Relaxed structures from a DFT study of gaseous IrO2Br2; name: dibromodioxoiridium

They can include metastable forms and fragments. An ion may have rearranged or come apart. Learned potentials proposed many of the starting structures.

The neutral form of IrO2Br2 (2 Br, 1 Ir and 2 O atoms, doublet), relaxed in ωB97X-D3(BJ):
5
pbc="F F F"
Ir -0.173 0.27 0.082
O -0.215 1.607 -0.972
O -1.007 0.297 1.567
Br 2.048 -0.453 0.414
Br -0.653 -1.722 -1.091

The cation of IrO2Br2 (2 Br, 1 Ir and 2 O atoms, charge +1, singlet), relaxed in ωB97X-D3(BJ):
5
pbc="F F F"
Ir -0.246 0.294 0.077
O -0.267 1.483 -1.082
O -1.086 0.131 1.5
Br 1.99 -0.162 0.544
Br -0.39 -1.745 -1.04

The anion of IrO2Br2 (2 Br, 1 Ir and 2 O atoms, charge -1, singlet), relaxed in ωB97X-D3(BJ):
5
pbc="F F F"
Ir -0.001 0.001 0.001
O 0.415 0.808 -1.423
O -0.422 -0.798 1.427
Br 1.964 1.046 1.166
Br -1.955 -1.056 -1.171
